Relaxed point defects in CuIn3Se5 (Fdd2)

Each is one defect in a periodic cell, named by the atoms that it adds and removes. Nearby atoms may have rearranged, and its site needn't be the most stable one. Unless it was free, the lattice is the bulk crystal's, which may come from another functional.

One Se vacancy (Cu12In36Se59, charge -2), relaxed in r2SCAN:
107
Lattice="0 0 -11.6696 0 12.3219 -5.8348 20.5112 0 -5.8348" pbc="T T T"
Se 18.46 12.179 -21.767
In 14.509 10.29 -20.443
Se 16.268 6.001 -18.961
Se 20.408 10.171 -19.025
Se 16.606 10.341 -18.975
Se 8.177 10.427 -18.855
Se 12.342 10.11 -18.848
In 20.273 4.801 -17.904
Cu 16.422 4.062 -17.477
In 8.101 8.132 -17.536
In 16.388 8.195 -17.52
Cu 16.486 12.228 -17.501
In 4.194 12.316 -17.522
In 20.488 12.255 -17.449
Se 10.109 4.087 -16.158
Se 10.388 8.22 -16.169
Se 10.132 12.3 -16.171
Se 18.334 4.391 -16.074
Se 14.204 8.303 -16.089
Se 6.345 12.263 -16.08
Se 14.468 3.942 -15.992
Se 2.179 8.043 -15.996
Se 6.001 8.381 -16.037
Se 14.537 12.146 -16.001
Se 18.471 8.096 -15.932
In 18.427 2.214 -14.731
Cu 14.339 1.919 -14.575
In 5.99 6.157 -14.618
In 10.249 6.155 -14.571
In 14.501 6.203 -14.633
In 2.1 10.203 -14.585
In 18.363 10.315 -14.629
Cu 6.178 10.371 -14.594
In 10.26 2.051 -14.454
Cu 14.405 10.123 -14.529
In 10.27 10.263 -14.469
Se 20.398 6.187 -13.269
Se 16.321 1.883 -13.176
Se 8.057 1.88 -13.114
Se 4.202 2.219 -13.103
Se 12.445 2.222 -13.09
Se 3.894 6.128 -13.125
Se 16.597 6.248 -13.14
Se 8.078 10.097 -13.118
Se 4.248 10.427 -13.105
Se 12.455 10.456 -13.112
Se 12.34 6.023 -13.019
Se 8.149 6.322 -13.021
Se 16.318 10.065 -13.004
In 20.496 4.067 -11.758
In 0.202 7.795 -11.765
In 0.015 0.074 -11.699
In 12.44 0.066 -11.678
In 8.039 4.031 -11.697
In 16.318 4.101 -11.749
Cu 3.94 4.211 -11.653
In 12.446 8.309 -11.692
In 8.091 12.244 -11.693
In 4.18 8.231 -11.628
Cu 16.552 8.039 -11.536
In 20.468 8.165 -11.493
Se 1.855 4.121 -10.474
Se 10.343 4.12 -10.348
Se 14.18 4.163 -10.272
Se 6.383 8.146 -10.256
Se 10.14 8.203 -10.341
Se 18.352 0.178 -10.16
Se 18.426 3.745 -10.236
Se 5.928 4.267 -10.197
Se 14.52 8.047 -10.164
Se 2.157 12.17 -10.2
Se 2.088 0.175 -10.081
Se 18.416 8.041 -9.964
Se 2.174 8.518 -9.964
In 2.137 6.129 -8.887
In 6.007 2.037 -8.786
In 10.241 2.054 -8.753
In 14.497 2.078 -8.792
Cu 14.347 6.028 -8.763
Cu 6.15 6.267 -8.764
In 6.024 10.23 -8.785
In 10.266 10.267 -8.748
In 10.25 6.159 -8.644
In 18.683 5.796 -8.493
Se 0.174 1.992 -7.49
Se 20.379 2.156 -7.379
Se 3.89 1.992 -7.325
Se 16.573 2.156 -7.278
Se 8.058 5.987 -7.29
Se 4.209 6.292 -7.281
Se 12.437 6.332 -7.291
Se 0.094 10.228 -7.33
Se 3.915 10.204 -7.308
Se 12.326 1.91 -7.197
Se 8.158 2.218 -7.182
In 16.328 0.016 -5.853
In 12.406 4.195 -5.857
Cu 4.04 0.102 -5.843
In 4.161 4.094 -5.847
Cu 4.037 8.301 -5.847
Se 10.384 0.02 -4.498
Se 14.17 0.058 -4.415
Se 6.301 4.04 -4.395
Se 5.996 0.156 -4.349
Se 2.02 4.28 -4.266
In 2.062 1.982 -2.932
Cu 6.143 2.149 -2.904

One Se vacancy (Cu12In36Se59, charge -1, atomic moments summing to 0.6 μB), relaxed in r2SCAN:
107
Lattice="0 0 -11.6696 0 12.3219 -5.8348 20.5112 0 -5.8348" pbc="T T T"
Se 18.458 12.181 -21.772
In 14.5 10.284 -20.441
Se 20.393 10.156 -19.055
Se 16.277 5.99 -18.954
Se 16.61 10.335 -18.98
Se 8.182 10.432 -18.861
Se 12.344 10.105 -18.847
In 20.305 4.701 -17.818
Cu 16.403 4.032 -17.482
In 8.11 8.139 -17.538
In 16.358 8.202 -17.528
Cu 16.473 12.217 -17.502
In 4.193 12.306 -17.543
In 20.495 12.241 -17.434
Se 10.111 4.089 -16.156
Se 10.394 8.227 -16.167
Se 10.135 12.298 -16.171
Se 18.319 4.363 -16.076
Se 14.206 8.291 -16.076
Se 6.332 12.253 -16.089
Se 14.469 3.933 -15.991
Se 2.181 8.031 -15.997
Se 6.007 8.381 -16.036
Se 14.533 12.141 -16
Se 18.462 8.051 -15.936
In 18.411 2.197 -14.704
Cu 14.345 1.915 -14.557
In 6.007 6.152 -14.628
In 10.252 6.161 -14.572
In 14.497 6.185 -14.62
In 2.12 10.2 -14.604
In 18.387 10.307 -14.631
Cu 6.185 10.373 -14.591
In 10.261 2.053 -14.451
Cu 14.402 10.121 -14.528
In 10.274 10.266 -14.464
Se 20.382 6.18 -13.254
Se 8.057 1.885 -13.111
Se 16.321 1.891 -13.14
Se 4.203 2.222 -13.102
Se 12.446 2.224 -13.082
Se 3.895 6.115 -13.147
Se 16.609 6.231 -13.139
Se 8.081 10.102 -13.112
Se 4.245 10.436 -13.103
Se 12.463 10.457 -13.105
Se 12.343 6.014 -13.014
Se 8.153 6.332 -13.023
Se 16.332 10.049 -13.026
In 0.091 7.849 -11.783
In 0.005 0.104 -11.699
In 12.436 0.063 -11.68
In 8.046 4.04 -11.701
In 16.327 4.11 -11.709
In 20.499 4.068 -11.721
Cu 3.956 4.217 -11.652
In 4.188 8.218 -11.664
In 12.445 8.304 -11.697
In 8.097 12.256 -11.697
Cu 16.546 8.031 -11.55
In 20.489 8.185 -11.509
Se 1.894 4.098 -10.438
Se 10.351 4.127 -10.352
Se 14.183 4.161 -10.26
Se 6.356 8.142 -10.254
Se 10.147 8.204 -10.341
Se 18.349 0.159 -10.171
Se 18.444 3.816 -10.151
Se 5.938 4.267 -10.194
Se 14.524 8.045 -10.167
Se 2.161 12.162 -10.19
Se 2.081 0.177 -10.094
Se 2.089 8.441 -10.064
Se 18.411 8.137 -9.995
In 6.006 2.03 -8.793
In 10.237 2.059 -8.763
In 14.483 2.067 -8.786
Cu 14.343 6.026 -8.755
In 2.13 6.109 -8.844
Cu 6.16 6.263 -8.761
In 6.033 10.238 -8.789
In 10.271 10.274 -8.755
In 10.261 6.163 -8.646
In 18.648 5.943 -8.508
Se 0.157 1.992 -7.46
Se 20.362 2.187 -7.415
Se 3.883 1.994 -7.331
Se 16.576 2.136 -7.291
Se 8.069 5.992 -7.29
Se 4.214 6.305 -7.283
Se 12.446 6.335 -7.277
Se 3.909 10.189 -7.327
Se 0.115 10.256 -7.343
Se 12.32 1.905 -7.196
Se 8.154 2.225 -7.192
In 16.321 0.002 -5.863
In 4.176 4.095 -5.858
In 12.4 4.187 -5.856
Cu 4.043 0.111 -5.839
Cu 4.043 8.307 -5.842
Se 10.389 0.029 -4.5
Se 14.184 0.06 -4.404
Se 6.311 4.037 -4.406
Se 5.998 0.161 -4.35
Se 2.039 4.291 -4.265
In 2.083 1.993 -2.945
Cu 6.148 2.155 -2.907

One In vacancy (Cu12In35Se60, charge -3), relaxed in r2SCAN:
107
Lattice="0 0 -11.6696 0 12.3219 -5.8348 20.5112 0 -5.8348" pbc="T T T"
Se 18.562 12.177 -21.868
In 14.511 10.33 -20.481
Se 20.406 10.295 -19.078
Se 16.61 10.355 -19.004
Se 16.298 6.004 -18.932
Se 12.351 10.126 -18.865
Se 8.179 10.416 -18.87
Cu 16.508 3.999 -17.468
In 20.476 3.957 -17.481
In 8.087 8.134 -17.533
In 16.34 8.248 -17.542
In 20.505 8.231 -17.509
Cu 16.465 12.215 -17.504
In 4.07 12.295 -17.437
Se 10.131 4.091 -16.176
Se 10.386 8.227 -16.176
Se 10.133 12.301 -16.179
Se 14.183 8.288 -16.095
Se 6.353 12.231 -16.136
Se 14.517 3.949 -16.023
Se 18.374 4.289 -15.971
Se 2.141 8.042 -15.978
Se 5.995 8.367 -16.024
Se 14.51 12.166 -16.019
Se 18.428 8.071 -15.932
In 18.363 2.01 -14.733
In 2.151 10.314 -14.726
Cu 14.366 1.919 -14.589
In 6.009 6.12 -14.642
In 10.254 6.159 -14.585
In 14.5 6.188 -14.633
Cu 14.373 10.149 -14.584
Cu 6.149 10.385 -14.601
In 10.258 2.051 -14.471
In 10.262 10.265 -14.47
In 18.507 10.34 -14.492
Se 0.138 6.141 -13.216
Se 20.372 6.18 -13.215
Se 8.062 1.881 -13.132
Se 16.287 1.907 -13.101
Se 4.229 2.166 -13.104
Se 12.446 2.24 -13.121
Se 3.922 6.053 -13.148
Se 16.585 6.264 -13.137
Se 8.068 10.09 -13.131
Se 16.287 10.141 -13.099
Se 4.232 10.403 -13.098
Se 12.454 10.451 -13.124
Se 12.34 6.017 -13.026
Se 8.166 6.309 -13.031
In 12.432 0.091 -11.701
In 8.08 4.021 -11.698
In 16.34 4.124 -11.709
Cu 4.039 4.156 -11.672
In 4.175 8.184 -11.709
Cu 16.474 8.151 -11.654
In 12.438 8.307 -11.699
In 8.087 12.232 -11.699
In 20.508 -0.001 -11.542
Se 10.382 4.118 -10.344
Se 14.188 4.175 -10.252
Se 6.328 8.13 -10.254
Se 10.135 8.197 -10.344
Se 18.328 0.132 -10.168
Se 1.986 0.165 -10.167
Se 2.149 3.943 -10.199
Se 6 4.249 -10.179
Se 14.511 8.062 -10.174
Se 18.365 8.389 -10.182
Se 2.182 12.197 -10.176
Se 18.437 3.94 -10.091
Se 2.079 8.387 -10.088
In 6.003 1.975 -8.821
In 10.24 2.049 -8.754
In 14.514 2.08 -8.773
In 2.099 6.079 -8.79
In 18.413 6.244 -8.792
Cu 6.145 6.254 -8.75
In 5.996 10.227 -8.782
In 10.266 10.266 -8.753
Cu 14.369 6.039 -8.745
In 10.261 6.157 -8.643
Se 0.106 2.022 -7.413
Se 20.339 1.973 -7.377
Se 0.171 10.355 -7.363
Se 3.899 1.957 -7.349
Se 16.592 2.129 -7.294
Se 8.07 5.989 -7.291
Se 4.216 6.307 -7.261
Se 12.449 6.339 -7.285
Se 3.917 10.187 -7.302
Se 12.325 1.907 -7.197
Se 8.154 2.199 -7.198
In 4.175 4.057 -5.877
In 12.429 4.188 -5.866
In 16.457 0.014 -5.767
Cu 4.042 0.097 -5.844
In 0.013 4.085 -5.844
Cu 4.002 8.309 -5.811
In 0.032 8.362 -5.807
Se 10.385 0.015 -4.507
Se 14.179 0.081 -4.455
Se 6.003 0.147 -4.353
Se 6.333 4.023 -4.434
Se 2.089 4.259 -4.267
Cu 6.145 2.15 -2.926
In 2.005 1.986 -2.826

One interstitial Se atom (Cu12In36Se61, charge -2), relaxed in r2SCAN:
109
Lattice="0 0 -11.6696 0 12.3219 -5.8348 20.5112 0 -5.8348" pbc="T T T"
Se 18.505 12.188 -21.914
In 14.446 10.286 -20.509
Se 16.606 10.338 -19.081
Se 16.301 6.006 -18.986
Se 20.355 10.37 -19.031
Se 12.373 10.093 -18.839
Se 8.171 10.223 -18.717
Cu 16.557 4.01 -17.564
In 16.272 8.251 -17.601
Cu 16.507 12.185 -17.557
In 20.469 8.251 -17.523
In 8.008 7.729 -17.303
In 4.263 12.169 -17.33
Se 10.557 3.966 -16.231
Se 10.384 8.201 -16.164
Se 10.145 12.308 -16.173
Se 18.422 4.305 -16.065
Se 14.157 8.295 -16.134
Se 14.573 12.128 -16.072
Se 14.681 3.931 -16.021
Se 7.705 5.23 -15.974
Se 2.124 8.046 -16.009
Se 18.379 8.085 -15.976
Se 6.455 12.22 -15.982
Se 5.893 8.494 -15.939
In 18.374 2.111 -14.722
In 14.354 6.174 -14.666
In 18.377 10.377 -14.655
Cu 14.377 1.917 -14.609
In 9.87 6.097 -14.642
Cu 14.336 10.139 -14.613
In 2.1 10.19 -14.587
In 10.376 2.039 -14.514
In 10.252 10.233 -14.515
Cu 6.201 10.391 -14.459
In 6.087 6.323 -14.376
Se 20.24 6.321 -13.394
Se 0.153 6.197 -13.282
Se 16.519 6.262 -13.233
Se 12.447 10.456 -13.15
Se 8.198 1.942 -13.119
Se 16.326 1.878 -13.147
Se 12.527 2.203 -13.09
Se 12.196 6.019 -13.14
Se 16.287 10.102 -13.143
Se 4.199 10.456 -13.07
Se 3.903 6.102 -13.029
Se 8.128 10.08 -13.048
Se 4.295 2.081 -12.728
Se 8.224 6.538 -12.577
In 20.243 4.182 -11.876
In 16.212 4.152 -11.801
In 12.408 8.266 -11.798
In 12.434 0.057 -11.694
In 8.146 4.099 -11.693
Cu 16.448 8.101 -11.696
In 0.078 4.114 -11.62
In 4.145 8.253 -11.636
In 20.495 8.256 -11.6
In 8.157 12.232 -11.632
Cu 4.093 4.222 -11.538
Se 10.473 4.047 -10.366
Se 14.133 4.172 -10.297
Se 6.303 8.215 -10.253
Se 10.21 8.238 -10.329
Se 10.432 12.247 -10.266
Se 18.358 0.214 -10.211
Se 18.294 3.963 -10.17
Se 14.495 8.057 -10.246
Se 18.326 8.418 -10.211
Se 2.174 4.008 -10.111
Se 6.067 4.24 -10.133
Se 1.999 8.495 -10.075
Se 2.044 0.149 -10.043
In 14.554 2.054 -8.885
Cu 14.369 6.036 -8.812
In 2.093 6.198 -8.778
In 18.385 6.244 -8.837
Cu 6.156 6.308 -8.841
In 6.129 2.027 -8.743
In 10.29 2.043 -8.723
In 10.376 6.14 -8.747
In 6.097 10.228 -8.662
In 10.205 10.214 -8.636
Se 8.138 5.985 -7.557
Se 0.111 2.06 -7.495
Se 0.15 10.293 -7.463
Se 3.925 1.907 -7.415
Se 16.662 2.137 -7.385
Se 12.459 1.814 -7.269
Se 12.515 6.311 -7.3
Se 4.244 6.393 -7.314
Se 3.898 10.216 -7.298
Se 8.241 2.219 -7.094
In 3.93 4.116 -6.074
In 12.685 4.099 -5.977
In 16.322 0.028 -5.938
Cu 4.089 0.13 -5.798
Cu 4.012 8.347 -5.802
In 0.085 0.112 -5.676
Se 14.203 0.08 -4.465
Se 1.734 4.493 -4.546
Se 2.237 0.024 -4.272
Se 6.043 0.096 -4.3
Se 4.945 3.634 -3.806
In 2.631 2.352 -3.12
Cu 6.164 1.889 -2.657
Se 0.145 2.183 -1.702
In 0.11 0.119 -0.137

One interstitial Se atom (Cu12In36Se61, charge -1, atomic moments summing to 0.8 μB), relaxed in r2SCAN:
109
Lattice="0 0 -11.6696 0 12.3219 -5.8348 20.5112 0 -5.8348" pbc="T T T"
Se 18.499 12.191 -21.905
In 14.46 10.285 -20.511
Se 16.609 10.344 -19.072
Se 16.303 6.004 -18.972
Se 20.364 10.375 -19.028
Se 12.378 10.088 -18.843
Se 8.185 10.278 -18.735
Cu 16.544 4.003 -17.55
In 16.274 8.255 -17.596
In 20.466 8.252 -17.523
Cu 16.509 12.189 -17.547
In 8.026 7.83 -17.344
In 4.243 12.147 -17.332
Se 10.5 3.946 -16.212
Se 10.389 8.226 -16.171
Se 10.153 12.3 -16.162
Se 18.408 4.314 -16.056
Se 7.655 5.331 -16.092
Se 14.155 8.302 -16.133
Se 14.576 12.132 -16.058
Se 14.657 3.936 -16.016
Se 2.122 8.049 -16.009
Se 18.384 8.088 -15.971
Se 6.46 12.205 -16.008
Se 5.883 8.513 -15.948
In 18.366 2.117 -14.719
In 9.874 6.096 -14.69
In 14.357 6.185 -14.662
In 18.376 10.382 -14.656
Cu 14.382 1.919 -14.598
Cu 14.344 10.138 -14.606
In 2.1 10.188 -14.582
In 10.385 2.013 -14.49
In 10.275 10.238 -14.495
Cu 6.199 10.389 -14.486
In 6.075 6.306 -14.381
Se 20.243 6.317 -13.383
Se 0.152 6.201 -13.284
Se 12.188 6.026 -13.155
Se 16.52 6.265 -13.229
Se 8.194 1.911 -13.106
Se 16.323 1.882 -13.139
Se 12.528 2.199 -13.076
Se 8.12 10.115 -13.05
Se 16.291 10.1 -13.137
Se 4.217 10.442 -13.066
Se 12.461 10.468 -13.135
Se 3.901 6.105 -13.017
Se 4.308 2.069 -12.726
Se 8.215 6.491 -12.633
In 20.245 4.179 -11.865
In 16.21 4.157 -11.796
In 12.427 8.264 -11.806
In 12.446 0.046 -11.686
In 8.157 4.072 -11.681
Cu 16.451 8.1 -11.687
In 0.056 4.124 -11.621
In 4.147 8.245 -11.608
In 20.486 8.265 -11.598
In 8.176 12.258 -11.622
Cu 4.089 4.21 -11.548
Se 10.482 4.038 -10.378
Se 10.207 8.236 -10.366
Se 14.129 4.179 -10.29
Se 10.448 12.248 -10.274
Se 18.36 0.224 -10.203
Se 18.296 3.97 -10.164
Se 14.498 8.047 -10.237
Se 6.319 8.186 -10.233
Se 18.325 8.43 -10.202
Se 2.166 4.01 -10.122
Se 6.063 4.219 -10.141
Se 2.002 8.49 -10.067
Se 2.045 0.145 -10.044
In 14.546 2.062 -8.876
Cu 14.374 6.03 -8.792
In 10.408 6.146 -8.78
In 2.085 6.191 -8.77
Cu 6.151 6.263 -8.836
In 18.377 6.252 -8.835
In 6.131 2.002 -8.735
In 10.299 2.04 -8.722
In 6.1 10.217 -8.66
In 10.23 10.199 -8.659
Se 8.169 6.047 -7.582
Se 0.111 2.064 -7.493
Se 0.153 10.296 -7.464
Se 3.912 1.892 -7.433
Se 16.655 2.138 -7.381
Se 12.509 6.319 -7.29
Se 4.249 6.368 -7.303
Se 3.897 10.198 -7.308
Se 12.448 1.83 -7.249
Se 8.234 2.238 -7.103
In 3.927 4.082 -6.062
In 12.653 4.115 -5.956
In 16.316 0.028 -5.937
Cu 4.083 0.122 -5.815
Cu 4.015 8.329 -5.807
In 0.08 0.12 -5.674
Se 14.203 0.083 -4.456
Se 1.75 4.485 -4.535
Se 2.245 0.029 -4.275
Se 6.038 0.079 -4.318
Se 4.97 3.604 -3.798
In 2.608 2.348 -3.097
Cu 6.167 1.864 -2.667
Se 0.142 2.183 -1.697
In 0.093 0.115 -0.132

One interstitial Cu atom (Cu13In36Se60, charge +1), relaxed in r2SCAN:
109
Lattice="0 0 -11.6696 0 12.3219 -5.8348 20.5112 0 -5.8348" pbc="T T T"
Se 18.421 12.145 -21.756
In 14.46 10.276 -20.441
Se 20.342 10.278 -19.085
Se 16.59 10.329 -18.98
Se 16.245 5.971 -18.906
Se 12.329 10.091 -18.833
Se 8.177 10.422 -18.846
Cu 16.427 3.961 -17.464
In 8.131 8.128 -17.534
In 16.272 8.224 -17.529
In 20.485 8.238 -17.472
Cu 16.429 12.185 -17.471
In 4.226 12.253 -17.523
In 20.508 4.049 -17.353
Se 10.116 4.072 -16.163
Se 10.403 8.218 -16.163
Se 10.114 12.286 -16.161
Se 2.195 8.105 -16.083
Se 14.155 8.278 -16.061
Se 6.356 12.208 -16.077
Se 14.489 3.93 -15.993
Se 18.328 4.28 -15.999
Se 6.028 8.359 -16.005
Se 14.488 12.142 -16
Se 18.413 8.041 -15.913
In 6.107 6.115 -14.653
Cu 14.306 1.918 -14.556
In 18.342 2.113 -14.607
In 10.271 6.142 -14.585
Cu 2.124 6.235 -14.583
In 14.465 6.17 -14.607
Cu 14.304 10.135 -14.556
In 2.127 10.227 -14.562
In 18.337 10.339 -14.603
Cu 6.216 10.355 -14.564
In 10.271 2.037 -14.468
In 10.261 10.253 -14.464
Se 20.354 6.165 -13.261
Se 0.081 6.132 -13.221
Se 8.088 1.85 -13.095
Se 16.255 1.863 -13.089
Se 4.257 2.168 -13.098
Se 12.431 2.237 -13.069
Se 3.997 6.029 -13.099
Se 16.591 6.225 -13.137
Se 8.087 10.068 -13.08
Se 16.251 10.085 -13.084
Se 4.255 10.417 -13.1
Se 12.427 10.449 -13.073
Se 12.335 5.984 -12.998
Se 8.187 6.306 -13.004
In 12.402 0.065 -11.691
In 8.129 4.004 -11.689
In 16.264 4.104 -11.707
In 20.457 4.092 -11.689
In 4.209 8.215 -11.675
In 12.395 8.28 -11.69
In 8.126 12.235 -11.69
In 20.491 12.295 -11.661
Cu 4.068 4.085 -11.626
Cu 16.42 8.086 -11.631
In 20.444 8.196 -11.575
In 20.486 0.002 -11.541
Se 10.408 4.109 -10.328
Se 10.109 8.178 -10.326
Se 18.318 0.181 -10.16
Se 2.18 3.909 -10.161
Se 6.027 4.236 -10.173
Se 14.16 4.167 -10.222
Se 14.48 8.036 -10.159
Se 6.34 8.099 -10.241
Se 18.313 8.408 -10.153
Se 2.172 12.126 -10.199
Se 2.075 0.155 -10.103
Se 18.414 3.929 -10.087
Se 2.07 8.369 -10.09
In 6.062 1.994 -8.784
In 14.472 2.054 -8.772
In 2.142 6.075 -8.771
In 18.285 6.224 -8.807
In 6.058 10.216 -8.787
In 10.268 2.034 -8.747
Cu 14.305 6.026 -8.717
Cu 6.209 6.227 -8.739
In 10.262 10.251 -8.749
In 10.264 6.143 -8.631
Se 0.136 2.022 -7.421
Se 20.354 2.052 -7.414
Se 0.133 10.232 -7.418
Se 3.917 1.951 -7.34
Se 16.599 2.113 -7.308
Se 8.083 5.964 -7.252
Se 4.248 6.296 -7.266
Se 3.91 10.173 -7.344
Se 12.338 1.876 -7.165
Se 8.182 2.205 -7.175
Se 12.426 6.34 -7.235
In 16.277 0.004 -5.859
In 4.267 4.054 -5.9
In 12.406 4.169 -5.856
Cu 4.167 8.298 -5.88
Cu 4.072 0.091 -5.831
Se 10.407 0.002 -4.495
Se 14.158 0.062 -4.392
Se 6.352 3.984 -4.399
Se 6.015 0.128 -4.35
Se 2.08 4.201 -4.297
In 2.141 1.914 -2.897
Cu 6.212 2.11 -2.907

One interstitial In atom (Cu12In37Se60, charge +3), loosely relaxed in r2SCAN:
109
Lattice="0 0 -11.6696 0 12.3219 -5.8348 20.5112 0 -5.8348" pbc="T T T"
Se 18.393 12.131 -21.75
In 14.46 10.295 -20.439
Se 20.321 10.284 -19.098
Se 20.445 6.126 -18.976
Se 16.602 10.342 -18.985
Se 16.234 5.967 -18.866
Se 12.344 10.091 -18.826
Se 8.216 10.428 -18.839
In 8.201 8.125 -17.561
In 16.248 8.253 -17.53
In 4.25 12.223 -17.519
Cu 16.405 12.184 -17.46
Cu 16.398 3.935 -17.442
In 20.464 8.314 -17.41
In 20.493 3.946 -17.284
Se 10.12 4.075 -16.157
Se 10.441 8.221 -16.161
Se 10.112 12.284 -16.16
Se 14.15 8.297 -16.052
Se 6.393 12.185 -16.113
Se 14.479 3.94 -15.977
Se 18.307 4.274 -15.989
Se 6.083 8.358 -16.011
Se 14.476 12.153 -15.99
Se 18.395 8.06 -15.895
In 6.275 6.106 -14.727
In 18.287 2.095 -14.607
In 10.329 6.142 -14.588
In 2.123 6.211 -14.581
In 14.473 6.19 -14.606
Cu 6.295 10.363 -14.58
In 18.295 10.373 -14.606
Cu 14.287 1.922 -14.548
In 10.283 2.031 -14.476
Cu 14.301 10.15 -14.546
In 2.12 10.325 -14.503
In 10.283 10.256 -14.467
Se 20.344 6.165 -13.31
Se 8.103 1.834 -13.088
Se 16.224 1.85 -13.077
Se 4.268 2.135 -13.114
Se 12.425 2.249 -13.059
Se 16.602 6.229 -13.129
Se 8.114 10.051 -13.065
Se 16.24 10.091 -13.072
Se 4.304 10.417 -13.141
Se 12.434 10.461 -13.059
Se 4.163 6.001 -13.018
Se 12.365 5.984 -12.98
Se 8.234 6.308 -12.996
In 20.338 4.091 -11.756
In 12.396 0.069 -11.694
In 8.176 3.99 -11.695
In 16.191 4.102 -11.732
In 20.34 8.208 -11.668
In 12.409 8.287 -11.688
In 8.157 12.229 -11.696
Cu 4.102 3.991 -11.582
Cu 16.409 8.093 -11.621
In 4.247 8.304 -11.616
In 20.451 12.276 -11.647
In 20.453 0.026 -11.542
Se 10.438 4.101 -10.333
Se 10.119 8.176 -10.327
Se 2.181 12.101 -10.265
Se 18.301 0.214 -10.16
Se 2.199 3.885 -10.157
Se 6.066 4.217 -10.173
Se 14.138 4.188 -10.196
Se 6.383 8.095 -10.237
Se 2.072 0.169 -10.13
Se 18.372 3.925 -10.092
Se 14.485 8.044 -10.139
Se 2.084 8.354 -10.086
Se 18.308 8.461 -10.144
In 18.125 6.238 -8.904
In 6.12 1.956 -8.803
In 14.46 2.064 -8.766
In 2.163 6.053 -8.775
Cu 6.247 6.217 -8.753
In 6.12 10.22 -8.772
In 10.298 10.254 -8.763
In 10.292 2.029 -8.748
Cu 14.307 6.038 -8.684
In 10.291 6.137 -8.645
Se 3.946 1.932 -7.385
Se 0.111 2.022 -7.448
Se 20.331 2.03 -7.422
Se 0.13 10.248 -7.449
Se 3.93 10.163 -7.37
Se 16.604 2.118 -7.316
Se 8.105 5.952 -7.258
Se 4.278 6.296 -7.287
Se 8.198 2.201 -7.177
Se 12.424 6.356 -7.216
Se 12.345 1.874 -7.15
In 4.388 4.032 -5.993
In 16.245 0.02 -5.865
Cu 4.109 0.079 -5.864
In 12.404 4.172 -5.857
Cu 4.282 8.305 -5.926
Se 10.427 0.005 -4.506
Se 2.207 8.236 -4.529
Se 6.03 0.108 -4.361
Se 14.141 0.074 -4.391
Se 6.376 3.927 -4.391
Se 2.076 4.06 -4.408
Cu 6.239 2.061 -2.9
In 2.13 1.787 -2.842

One interstitial In atom (Cu12In37Se60, charge +1), relaxed in r2SCAN:
109
Lattice="0 0 -11.6696 0 12.3219 -5.8348 20.5112 0 -5.8348" pbc="T T T"
Se 18.431 12.144 -21.758
In 14.481 10.258 -20.469
Se 20.343 10.283 -19.08
Se 16.609 10.307 -19.009
Se 16.286 5.969 -18.91
Se 12.348 10.076 -18.852
Se 8.183 10.562 -18.899
Cu 16.517 3.969 -17.478
In 16.29 8.218 -17.533
In 20.464 8.203 -17.508
In 8.169 8.368 -17.463
Cu 16.479 12.155 -17.495
In 4.183 12.292 -17.48
In 20.504 12.312 -17.378
Se 10.486 8.406 -16.199
Se 10.534 3.896 -16.064
Se 14.166 8.276 -16.071
Se 6.345 12.236 -16.067
Se 14.614 3.895 -15.96
Se 18.38 4.292 -15.983
Se 2.172 8.034 -16.003
Se 5.992 8.408 -16.014
Se 14.551 12.083 -16.007
Se 18.411 8.031 -15.915
In 10.069 6.268 -14.697
In 18.377 2.114 -14.618
In 14.417 6.158 -14.619
In 2.111 10.194 -14.604
In 18.363 10.323 -14.602
Cu 6.183 10.375 -14.554
Cu 14.377 1.882 -14.523
In 5.994 6.261 -14.458
Cu 14.343 10.105 -14.531
In 10.344 1.891 -14.379
In 10.297 10.35 -14.421
Se 0.141 6.134 -13.248
Se 16.553 6.235 -13.164
Se 20.325 6.179 -13.238
Se 8.123 1.905 -13.066
Se 16.313 1.862 -13.066
Se 12.204 6.037 -13.113
Se 3.821 6.134 -13.109
Se 8.092 10.131 -13.088
Se 16.287 10.07 -13.065
Se 4.218 10.446 -13.099
Se 12.474 10.478 -13.052
Se 4.198 2.203 -13.041
Se 12.501 2.186 -13.023
Se 8.13 6.406 -12.867
In 12.448 0.019 -11.652
In 8.134 4.071 -11.674
In 16.285 4.126 -11.718
In 20.446 4.09 -11.675
Cu 4.039 4.245 -11.66
In 4.123 8.251 -11.661
In 12.432 8.266 -11.738
In 8.132 12.271 -11.66
In 20.494 12.31 -11.671
In 0.015 4.097 -11.553
Cu 16.453 8.066 -11.623
In 20.497 8.21 -11.541
Se 10.129 0.016 -10.322
Se 10.444 4.111 -10.349
Se 6.287 8.174 -10.269
Se 10.149 8.176 -10.347
Se 10.435 12.294 -10.347
Se 18.338 0.166 -10.157
Se 2.186 3.94 -10.157
Se 6.003 4.232 -10.197
Se 14.172 4.163 -10.236
Se 14.491 8.009 -10.177
Se 18.333 8.394 -10.151
Se 2.179 12.141 -10.17
Se 2.045 0.168 -10.071
Se 18.396 3.931 -10.086
Se 2.007 8.416 -10.06
Cu 5.963 6.252 -8.878
In 6.069 2.02 -8.773
In 14.554 2.023 -8.847
In 2.08 6.109 -8.783
In 18.361 6.224 -8.776
In 10.285 10.231 -8.762
In 6.018 10.253 -8.774
In 10.303 2.072 -8.735
Cu 14.346 6.008 -8.708
In 10.402 6.144 -8.694
Se 8.035 6.313 -7.541
Se 0.149 2.022 -7.408
Se 3.916 1.955 -7.355
Se 20.359 2.066 -7.413
Se 0.144 10.237 -7.408
Se 16.63 2.112 -7.315
Se 3.895 10.217 -7.317
Se 12.417 1.816 -7.235
Se 8.2 2.267 -7.155
Se 4.19 6.348 -7.248
Se 12.473 6.326 -7.193
In 12.666 4.077 -5.956
In 16.302 0.002 -5.866
In 4.039 4.088 -5.944
Cu 4.03 0.113 -5.831
Cu 4.039 8.366 -5.811
In 8.171 5.245 -5.042
Se 5.996 0.148 -4.365
Se 14.182 0.06 -4.394
Se 2.007 4.275 -4.255
Se 5.982 3.948 -4.175
In 2.127 1.974 -2.935
Cu 6.167 1.945 -2.768
